Relaxed structures: CaFI on PtTe2

In the stack, the two sheets are strained by up to about 3% to share a cell.

The stack (Ca24F24I24Pt14Te28), relaxed in r2SCAN+rVV10:
114
Lattice="7.947 0 0 2.9865 23.9846 0 0 0 26.4543" pbc="T T F"
Te 4.098 2.287 7
Te 8.071 2.287 7
Te 2.257 5.711 6.991
Te 6.231 5.711 6.991
Te 4.381 9.139 6.994
Te 8.354 9.139 6.994
Te 2.543 12.568 6.999
Te 6.517 12.568 6.999
Te 4.668 15.99 7.007
Te 8.642 15.99 7.007
Te 2.827 19.418 7.01
Te 6.801 19.418 7.01
Te 4.954 22.841 7.005
Te 8.928 22.841 7.005
Pt -0.001 0 8.406
Pt 3.973 0 8.406
Pt 2.129 3.43 8.4
Pt 6.103 3.43 8.4
Pt 4.262 6.85 8.392
Pt 8.235 6.85 8.392
Pt 2.413 10.279 8.397
Pt 6.387 10.279 8.397
Pt 4.547 13.703 8.407
Pt 8.52 13.703 8.407
Pt 2.7 17.13 8.411
Pt 6.674 17.13 8.411
Pt 4.831 20.558 8.414
Pt 8.805 20.558 8.414
Te 2.001 1.151 9.798
Te 5.975 1.151 9.798
Te 4.135 4.568 9.807
Te 8.108 4.568 9.807
Te 2.296 7.99 9.783
Te 6.269 7.99 9.783
Te 4.412 11.411 9.805
Te 8.386 11.411 9.805
Te 2.584 14.838 9.811
Te 6.557 14.838 9.811
Te 4.701 18.269 9.816
Te 8.675 18.269 9.816
Te 2.866 21.701 9.819
Te 6.84 21.701 9.819
I 2.304 0.157 13.634
I 6.277 0.157 13.634
I 2.133 4.163 13.607
I 6.106 4.163 13.607
I 1.815 12.168 13.614
I 5.788 12.168 13.614
I 5.606 16.166 13.616
I 9.579 16.166 13.616
I 5.445 20.157 13.608
I 9.419 20.157 13.608
I 1.958 8.168 13.653
I 5.931 8.168 13.653
Ca 4.201 2.169 15.276
Ca 8.175 2.169 15.276
Ca 4.035 6.164 15.279
Ca 8.009 6.164 15.279
Ca 3.873 10.168 15.28
Ca 7.846 10.168 15.28
Ca 3.708 14.163 15.274
Ca 7.681 14.163 15.274
Ca 3.543 18.161 15.272
Ca 7.516 18.161 15.272
Ca 3.378 22.153 15.275
Ca 7.351 22.153 15.275
F 0.31 0.171 16.538
F 4.284 0.171 16.538
F 2.213 2.171 16.538
F 6.187 2.171 16.538
F 4.119 4.168 16.536
F 8.092 4.168 16.536
F 2.051 6.164 16.539
F 6.025 6.164 16.539
F 3.953 8.165 16.539
F 7.927 8.165 16.539
F 1.884 10.168 16.541
F 5.857 10.168 16.541
F 3.791 12.164 16.536
F 7.764 12.164 16.536
F 5.696 14.162 16.537
F 9.669 14.162 16.537
F 3.625 16.16 16.535
F 7.598 16.16 16.535
F 5.528 18.16 16.538
F 9.502 18.16 16.538
F 3.46 20.158 16.536
F 7.434 20.158 16.536
F 5.367 22.154 16.539
F 9.34 22.154 16.539
Ca 2.297 0.17 17.8
Ca 6.271 0.17 17.8
Ca 2.133 4.168 17.803
Ca 6.106 4.168 17.803
Ca 1.968 8.166 17.8
Ca 5.941 8.166 17.8
Ca 1.804 12.164 17.802
Ca 5.777 12.164 17.802
Ca 5.612 16.161 17.8
Ca 9.586 16.161 17.8
Ca 5.448 20.158 17.801
Ca 9.421 20.158 17.801
I 4.201 2.169 19.458
I 8.174 2.169 19.458
I 4.037 6.166 19.457
I 8.011 6.166 19.457
I 3.872 10.164 19.458
I 7.845 10.164 19.458
I 3.708 14.161 19.457
I 7.682 14.161 19.457
I 3.543 18.158 19.458
I 7.516 18.158 19.458
I 3.379 22.156 19.458
I 7.353 22.156 19.458
